Relaxed structures from a DFT study of interstitial Zn at the As core of the 30° Shockley partial in GaAs (F-43m)

They can include metastable forms and reference structures, such as a clean host or a free molecule. Learned potentials proposed many of the starting structures, and made any amorphous part.

The defect in the dipole's cell (As288Ga288Zn, charge -2), relaxed in r2SCAN:
577
Lattice="21.4436 -19.6645 0.9696 20.3312 19.6645 -0.8532 0 0 16.0337" pbc="T T T"
As 12.494 9.407 -0.354
Ga 28.731 10.252 -0.284
As 17.194 6.134 -0.18
Ga 26.461 6.954 -0.202
As 19.491 9.401 -0.159
As 26.433 9.405 -0.205
Ga 14.827 10.217 -0.228
Ga 21.809 10.218 -0.152
As 14.852 12.679 -0.2
As 21.918 2.858 -0.071
Ga 17.254 3.678 -0.116
Ga 24.22 3.681 -0.096
As 24.156 6.133 -0.149
Ga 19.514 6.946 -0.147
As 21.815 12.674 -0.115
Ga 17.184 13.49 -0.126
Ga 24.131 13.496 -0.143
As 24.167 15.95 -0.065
Ga 15.12 0.407 0.04
Ga 22.038 0.406 0.041
As 17.242 15.945 -0.039
Ga 19.573 16.778 -0.008
As 12.83 -0.431 0.115
Ga 26.859 -2.853 0.24
Zn 9.467 -0.641 0.159
Ga 12.952 -2.89 0.264
As 29.294 -6.934 0.409
Ga 10.705 -6.194 0.443
As 10.675 -3.753 0.447
As 31.64 -3.58 0.399
Ga 31.622 -6.063 0.5
As 8.39 -6.978 0.604
Ga 6.15 -2.885 0.747
Ga 33.996 -2.802 0.866
As 6.275 -0.417 0.934
Ga 3.989 0.42 0.966
As 41.181 -0.423 1.116
Ga 38.906 0.418 1.171
As 4.233 2.876 1.223
As 34.155 -0.359 1.284
Ga 6.599 3.662 1.323
As 6.646 6.131 1.395
Ga 34.488 3.754 1.511
As 34.528 6.195 1.539
Ga 8.99 6.92 1.571
Ga 11.327 10.255 1.623
As 11.419 2.804 1.714
As 32.187 3.003 1.678
As 13.688 6.128 1.73
Ga 29.909 7.01 1.673
As 29.894 9.447 1.694
Ga 13.739 3.665 1.809
As 27.623 6.144 1.793
Ga 16.014 6.946 1.81
As 16 9.405 1.789
As 22.964 9.397 1.848
Ga 18.326 10.218 1.843
Ga 25.274 10.215 1.81
As 25.266 12.662 1.847
As 18.438 2.862 1.909
As 25.382 2.863 1.913
Ga 20.745 3.677 1.92
Ga 27.678 3.689 1.853
As 20.683 6.13 1.864
Ga 22.994 6.945 1.856
As 18.34 12.675 1.88
Ga 20.663 13.495 1.9
As 30.038 -0.403 1.957
Ga 18.582 0.41 2.039
Ga 25.518 0.41 2.012
As 20.712 15.949 1.982
Ga 23.033 16.785 1.967
As 16.295 -0.414 2.058
As 23.22 -0.415 2.051
As 18.724 -16.783 2.217
Ga 21.041 -15.955 2.191
As 21.045 -3.681 2.19
Ga 16.405 -2.867 2.193
Ga 23.355 -2.867 2.194
Ga 11.759 0.396 2.178
As 21.107 -13.498 2.261
Ga 16.5 -12.663 2.315
Ga 23.43 -12.681 2.279
As 16.505 -10.214 2.334
As 23.452 -10.224 2.299
Ga 18.814 -9.4 2.293
As 25.769 -6.957 2.316
As 18.792 -6.948 2.271
Ga 14.16 -6.149 2.327
Ga 21.102 -6.134 2.259
As 14.116 -3.7 2.266
As 28.05 -3.675 2.288
Ga 30.369 -2.816 2.324
Ga 11.881 -9.432 2.432
Ga 25.779 -9.417 2.351
As 11.868 -6.996 2.43
Ga 28.093 -6.133 2.385
Ga 32.164 0.663 2.379
As 30.451 -10.262 2.492
As 32.791 -6.931 2.541
As 9.56 -0.611 2.469
Ga 7.239 -6.183 2.639
Ga 9.569 -3.039 2.55
As 7.244 -3.749 2.724
Ga 35.132 -6.146 2.763
As 35.185 -3.688 2.849
Ga 37.541 -2.887 2.945
As 2.828 -0.415 2.957
Ga 0.547 0.421 3.025
Ga 7.41 0.394 3.042
As 37.774 -0.433 3.158
Ga 35.496 0.37 3.253
As 7.789 2.829 3.338
As 35.613 2.858 3.464
As 10.163 6.07 3.609
Ga 33.378 7.011 3.558
Ga 10.177 3.577 3.66
Ga 31.083 3.86 3.692
As 31.05 6.274 3.682
Ga 12.49 6.932 3.708
As 12.494 9.41 3.655
Ga 28.738 10.237 3.724
As 14.945 2.853 3.849
As 28.841 2.87 3.844
As 17.196 6.135 3.829
Ga 26.465 6.958 3.804
As 19.492 9.401 3.849
As 26.434 9.405 3.803
Ga 14.825 10.224 3.781
As 14.846 12.688 3.811
As 21.916 2.859 3.936
Ga 17.255 3.68 3.894
Ga 24.217 3.677 3.912
As 24.16 6.131 3.858
Ga 19.514 6.946 3.861
Ga 21.808 10.219 3.857
As 21.814 12.672 3.893
Ga 17.179 13.494 3.887
Ga 24.128 13.497 3.869
As 24.166 15.947 3.945
Ga 22.049 0.406 4.041
Ga 28.911 0.389 3.981
As 17.234 15.95 3.98
Ga 19.566 16.782 4.003
As 19.753 -0.41 4.058
As 26.628 -0.416 4.058
Ga 15.165 0.404 4.066
As 22.187 -16.781 4.185
Ga 17.576 -15.96 4.238
Ga 24.526 -15.96 4.209
As 17.571 -3.681 4.206
As 24.533 -3.689 4.223
Ga 19.871 -2.862 4.18
As 12.91 -0.435 4.176
As 17.641 -13.501 4.302
As 24.59 -13.501 4.282
Ga 19.953 -12.681 4.273
As 19.969 -10.224 4.295
Ga 15.346 -9.398 4.346
Ga 22.285 -9.408 4.298
As 15.323 -6.952 4.328
As 22.269 -6.953 4.273
Ga 17.626 -6.132 4.272
Ga 24.588 -6.143 4.302
Ga 12.961 -2.894 4.275
Ga 26.848 -2.861 4.257
Ga 26.931 -12.707 4.366
As 13.043 -10.217 4.427
As 26.955 -10.236 4.369
As 29.297 -6.934 4.415
As 31.654 -3.58 4.404
Ga 29.287 -9.412 4.471
Ga 10.728 -6.229 4.467
Ga 31.626 -6.065 4.506
As 10.72 -3.817 4.516
As 8.402 -6.991 4.615
Ga 6.141 -2.86 4.767
Ga 34.033 -2.841 4.859
Ga 32.246 0.659 4.863
As 6.247 -0.417 5.017
Ga 3.989 0.412 4.979
As 41.156 -0.417 5.133
Ga 38.867 0.417 5.206
As 4.238 2.87 5.235
As 34.364 -0.427 5.281
Ga 6.614 3.637 5.348
As 6.65 6.115 5.41
Ga 34.508 3.76 5.484
As 34.535 6.198 5.537
As 32.224 2.983 5.641
Ga 8.99 6.921 5.579
Ga 11.326 10.256 5.632
As 11.417 2.776 5.723
As 13.686 6.122 5.737
Ga 29.904 7.019 5.715
As 29.894 9.452 5.72
As 9.432 -0.593 5.813
Ga 13.722 3.655 5.815
Ga 27.67 3.693 5.831
As 27.619 6.148 5.803
Ga 16.01 6.943 5.817
As 16 9.403 5.795
Ga 25.276 10.218 5.819
As 18.441 2.863 5.919
As 25.376 2.863 5.922
Ga 20.748 3.678 5.93
As 20.685 6.131 5.872
Ga 22.996 6.946 5.862
As 22.966 9.398 5.856
Ga 18.325 10.215 5.85
As 18.341 12.67 5.886
As 25.271 12.665 5.854
Ga 20.662 13.493 5.906
As 30.237 -0.345 5.952
Ga 25.482 0.409 6.046
As 20.711 15.946 5.987
Ga 23.03 16.784 5.97
As 16.319 -0.414 6.084
As 23.196 -0.418 6.07
Ga 11.613 0.318 6.135
Ga 18.6 0.412 6.057
As 18.715 -16.783 6.228
Ga 21.036 -15.956 6.2
As 21.041 -3.682 6.199
Ga 16.41 -2.867 6.208
Ga 23.35 -2.868 6.204
As 21.105 -13.498 6.269
Ga 16.505 -12.659 6.318
Ga 23.43 -12.681 6.286
As 16.506 -10.211 6.34
As 23.454 -10.222 6.306
Ga 18.813 -9.398 6.301
As 18.79 -6.948 6.28
As 25.777 -6.949 6.322
Ga 14.163 -6.145 6.341
Ga 21.1 -6.134 6.268
As 14.123 -3.698 6.283
As 28.073 -3.656 6.293
Ga 30.398 -2.779 6.323
Ga 25.782 -9.411 6.357
Ga 28.104 -6.119 6.391
As 30.45 -10.261 6.501
Ga 11.886 -9.44 6.457
As 11.879 -7.012 6.458
Ga 9.552 -2.884 6.503
As 32.787 -6.93 6.551
Ga 7.244 -6.167 6.641
As 7.259 -3.738 6.725
Ga 35.127 -6.144 6.781
As 35.17 -3.684 6.883
Ga 37.521 -2.873 6.963
As 2.815 -0.416 6.958
Ga 0.548 0.423 7.027
Ga 7.625 0.32 7.112
As 37.692 -0.412 7.202
Ga 35.402 0.451 7.335
As 7.807 2.803 7.364
As 35.594 2.91 7.483
Ga 10.172 3.585 7.649
As 10.168 6.076 7.615
Ga 33.379 6.985 7.567
Ga 31.083 3.736 7.679
As 31.071 6.186 7.68
Ga 12.491 6.935 7.712
As 12.496 9.412 7.662
Ga 28.732 10.256 7.733
As 28.811 2.891 7.843
As 17.194 6.134 7.836
Ga 26.461 6.955 7.815
As 26.435 9.405 7.812
Ga 14.828 10.22 7.788
As 14.852 12.681 7.817
Ga 28.994 0.447 7.916
As 14.938 2.853 7.852
As 21.919 2.859 7.946
Ga 17.249 3.677 7.9
Ga 24.22 3.681 7.921
As 24.157 6.134 7.868
Ga 19.513 6.946 7.869
As 19.491 9.4 7.858
Ga 21.807 10.218 7.864
As 21.813 12.672 7.901
Ga 17.183 13.491 7.891
Ga 24.126 13.498 7.872
As 26.695 -0.405 8.036
As 17.24 15.946 7.977
As 24.16 15.949 7.951
Ga 19.569 16.779 8.006
As 12.85 -0.431 8.14
As 19.753 -0.413 8.079
Ga 15.117 0.401 8.056
Ga 22.042 0.406 8.062
As 22.188 -16.78 8.19
Ga 24.526 -15.956 8.208
As 17.574 -3.685 8.219
As 24.54 -3.681 8.228
Ga 19.872 -2.865 8.192
Ga 17.575 -15.952 8.251
As 17.638 -13.495 8.312
As 24.59 -13.498 8.288
Ga 19.952 -12.677 8.281
As 19.97 -10.221 8.302
Ga 22.287 -9.405 8.305
As 15.324 -6.959 8.339
As 22.272 -6.949 8.28
Ga 17.626 -6.136 8.284
Ga 24.592 -6.137 8.307
Ga 12.944 -2.879 8.279
Ga 26.858 -2.853 8.257
Ga 26.931 -12.702 8.366
As 13.045 -10.241 8.442
As 26.954 -10.233 8.374
Ga 15.345 -9.407 8.356
As 29.294 -6.933 8.424
As 31.64 -3.58 8.416
Ga 29.286 -9.409 8.477
Ga 10.713 -6.182 8.457
Ga 31.622 -6.063 8.517
As 10.687 -3.762 8.472
As 8.399 -6.977 8.619
Ga 6.139 -2.872 8.762
Ga 33.997 -2.801 8.883
As 6.227 -0.419 8.987
Ga 3.972 0.423 8.972
As 41.172 -0.421 9.128
Ga 38.9 0.419 9.186
As 4.236 2.878 9.238
As 34.158 -0.359 9.301
Ga 6.613 3.654 9.334
As 6.647 6.127 9.413
Ga 34.488 3.753 9.529
As 34.529 6.193 9.559
Ga 8.989 6.926 9.579
Ga 11.328 10.258 9.639
As 11.417 2.789 9.718
As 32.188 3.003 9.695
As 13.687 6.126 9.743
Ga 29.91 7.01 9.69
As 29.895 9.446 9.71
As 9.412 -0.563 9.816
Ga 13.722 3.66 9.818
As 27.624 6.144 9.81
Ga 16.011 6.945 9.825
As 16 9.404 9.805
Ga 25.275 10.218 9.824
As 18.436 2.861 9.925
As 25.382 2.863 9.93
Ga 20.744 3.677 9.937
Ga 27.678 3.689 9.87
As 20.683 6.13 9.881
Ga 22.993 6.946 9.873
As 22.965 9.398 9.864
Ga 18.324 10.218 9.859
As 18.338 12.674 9.896
As 25.27 12.665 9.859
Ga 20.659 13.494 9.914
As 30.04 -0.402 9.974
Ga 25.519 0.41 10.031
As 20.704 15.949 9.998
Ga 23.022 16.786 9.972
As 16.294 -0.414 10.077
As 23.221 -0.415 10.071
Ga 11.602 0.335 10.112
Ga 18.58 0.41 10.062
As 18.721 -16.783 10.232
Ga 21.037 -15.953 10.203
As 21.046 -3.681 10.209
Ga 16.405 -2.866 10.213
Ga 23.356 -2.867 10.212
As 21.106 -13.497 10.276
Ga 16.501 -12.663 10.332
Ga 23.429 -12.679 10.29
As 23.451 -10.222 10.314
Ga 18.814 -9.4 10.311
As 25.769 -6.955 10.33
As 18.793 -6.949 10.29
Ga 14.16 -6.146 10.346
Ga 21.103 -6.134 10.277
As 14.118 -3.699 10.279
As 28.051 -3.675 10.305
Ga 30.37 -2.815 10.341
As 16.505 -10.214 10.352
Ga 25.778 -9.413 10.362
As 11.869 -6.997 10.444
Ga 28.093 -6.132 10.401
Ga 32.166 0.662 10.396
As 30.451 -10.257 10.508
Ga 11.882 -9.431 10.454
Ga 9.536 -2.867 10.47
As 32.791 -6.929 10.557
Ga 7.243 -6.172 10.646
As 7.258 -3.742 10.724
Ga 35.132 -6.145 10.779
As 35.185 -3.687 10.867
Ga 37.541 -2.886 10.963
As 2.797 -0.411 10.959
Ga 0.525 0.424 11.041
Ga 7.544 0.359 11.009
As 37.775 -0.433 11.178
Ga 35.497 0.369 11.272
As 7.788 2.82 11.357
As 35.614 2.857 11.482
Ga 10.161 3.589 11.634
As 10.164 6.079 11.62
Ga 33.378 7.013 11.578
Ga 31.084 3.86 11.709
As 31.051 6.274 11.699
Ga 12.491 6.935 11.718
As 12.495 9.412 11.671
Ga 28.738 10.234 11.738
As 17.194 6.132 11.844
Ga 26.464 6.958 11.82
As 26.434 9.406 11.818
Ga 14.826 10.225 11.797
As 14.846 12.689 11.828
As 14.938 2.854 11.857
As 28.842 2.871 11.862
Ga 17.251 3.677 11.908
Ga 24.217 3.677 11.928
As 24.159 6.131 11.875
Ga 19.512 6.944 11.877
As 19.49 9.399 11.865
Ga 21.807 10.216 11.872
As 21.811 12.67 11.907
Ga 17.18 13.495 11.905
Ga 24.125 13.492 11.876
Ga 28.913 0.389 11.999
As 21.916 2.858 11.952
As 24.151 15.945 11.955
As 17.233 15.95 11.999
Ga 19.565 16.782 12.021
As 12.852 -0.442 12.115
As 19.751 -0.411 12.079
As 26.63 -0.416 12.076
Ga 15.122 0.404 12.06
Ga 22.048 0.406 12.061
As 22.18 -16.779 12.198
Ga 24.518 -15.953 12.208
As 17.571 -3.681 12.225
As 24.534 -3.689 12.24
Ga 19.871 -2.863 12.199
Ga 17.576 -15.96 12.255
As 17.642 -13.501 12.319
As 24.587 -13.495 12.295
Ga 19.953 -12.681 12.289
As 19.97 -10.224 12.312
Ga 22.286 -9.408 12.315
As 15.324 -6.951 12.346
As 22.27 -6.954 12.291
Ga 17.627 -6.132 12.292
Ga 24.589 -6.143 12.318
Ga 12.961 -2.889 12.284
Ga 26.849 -2.861 12.274
Ga 26.926 -12.692 12.367
As 13.043 -10.215 12.448
As 26.953 -10.225 12.381
Ga 15.347 -9.398 12.364
As 29.297 -6.932 12.432
As 10.695 -3.772 12.429
As 31.655 -3.579 12.421
Ga 29.287 -9.409 12.486
Ga 10.71 -6.201 12.458
Ga 31.627 -6.063 12.523
As 8.398 -6.992 12.622
Ga 6.129 -2.896 12.754
Ga 34.034 -2.841 12.877
As 6.191 -0.425 12.909
Ga 32.247 0.658 12.88
Ga 3.941 0.436 12.969
As 41.155 -0.417 13.158
Ga 38.866 0.417 13.229
As 4.228 2.885 13.242
As 34.365 -0.427 13.299
Ga 6.596 3.683 13.319
As 6.642 6.145 13.416
Ga 34.509 3.759 13.502
As 34.536 6.198 13.555
Ga 8.99 6.924 13.588
Ga 11.327 10.256 13.648
As 11.414 2.804 13.718
As 32.225 2.983 13.658
Ga 29.905 7.02 13.731
As 29.893 9.454 13.735
As 9.422 -0.582 13.849
Ga 13.733 3.663 13.826
Ga 27.67 3.694 13.848
As 13.686 6.127 13.751
As 27.619 6.149 13.819
Ga 16.012 6.944 13.832
As 16 9.403 13.812
Ga 25.274 10.213 13.834
As 18.437 2.861 13.933
As 25.376 2.863 13.938
Ga 20.746 3.675 13.946
As 20.683 6.129 13.889
Ga 22.994 6.944 13.879
As 22.964 9.396 13.872
Ga 18.326 10.215 13.867
As 18.343 12.671 13.903
As 25.264 12.661 13.867
Ga 20.664 13.493 13.923
As 30.238 -0.345 13.97
As 20.713 15.947 14.005
Ga 23.033 16.784 13.985
As 16.288 -0.414 14.086
As 23.197 -0.419 14.087
Ga 11.674 0.372 14.087
Ga 18.58 0.409 14.069
Ga 25.483 0.409 14.063
As 18.714 -16.783 14.246
Ga 21.035 -15.955 14.216
As 21.043 -3.683 14.216
Ga 16.405 -2.866 14.222
Ga 23.351 -2.869 14.222
As 21.105 -13.498 14.287
Ga 16.506 -12.66 14.336
Ga 23.429 -12.68 14.301
As 23.454 -10.221 14.324
Ga 18.815 -9.4 14.318
As 18.792 -6.949 14.297
As 25.777 -6.948 14.339
Ga 21.102 -6.135 14.286
As 14.115 -3.697 14.294
As 28.074 -3.656 14.311
Ga 30.398 -2.778 14.34
As 16.507 -10.213 14.358
Ga 25.781 -9.409 14.373
Ga 14.16 -6.146 14.356
Ga 28.105 -6.119 14.408
Ga 9.537 -2.997 14.435
As 30.451 -10.259 14.518
Ga 11.88 -9.423 14.468
As 11.864 -6.985 14.459
As 32.788 -6.93 14.569
Ga 7.238 -6.192 14.649
As 7.237 -3.753 14.725
Ga 35.127 -6.144 14.799
As 35.17 -3.684 14.901
Ga 7.331 0.446 14.905
Ga 37.521 -2.874 14.981
As 2.833 -0.415 14.978
Ga 0.557 0.422 15.049
As 37.693 -0.413 15.223
As 7.774 2.847 15.344
Ga 35.402 0.451 15.355
As 35.596 2.909 15.501
As 10.161 6.07 15.632
Ga 33.378 6.989 15.58
Ga 10.175 3.578 15.655
Ga 31.083 3.737 15.695
As 31.071 6.187 15.697
Ga 12.491 6.929 15.73
Ga 28.995 0.447 15.933
As 14.938 2.857 15.869
As 28.811 2.892 15.86
As 19.747 -0.413 16.087
As 26.696 -0.405 16.053
As 22.187 -16.78 16.207
Ga 24.522 -15.955 16.224
As 17.571 -3.685 16.232
As 24.541 -3.682 16.246
Ga 19.871 -2.865 16.207
Ga 17.577 -15.953 16.27
As 17.64 -13.495 16.329
As 24.588 -13.497 16.307
Ga 19.953 -12.678 16.299
As 19.971 -10.222 16.32
Ga 22.288 -9.406 16.324
As 22.273 -6.951 16.298
Ga 17.626 -6.136 16.299
Ga 24.594 -6.138 16.326
Ga 26.926 -12.695 16.384
As 26.953 -10.229 16.393
Ga 15.345 -9.408 16.371
As 15.323 -6.959 16.353
As 13.041 -10.234 16.451
Ga 29.286 -9.41 16.495
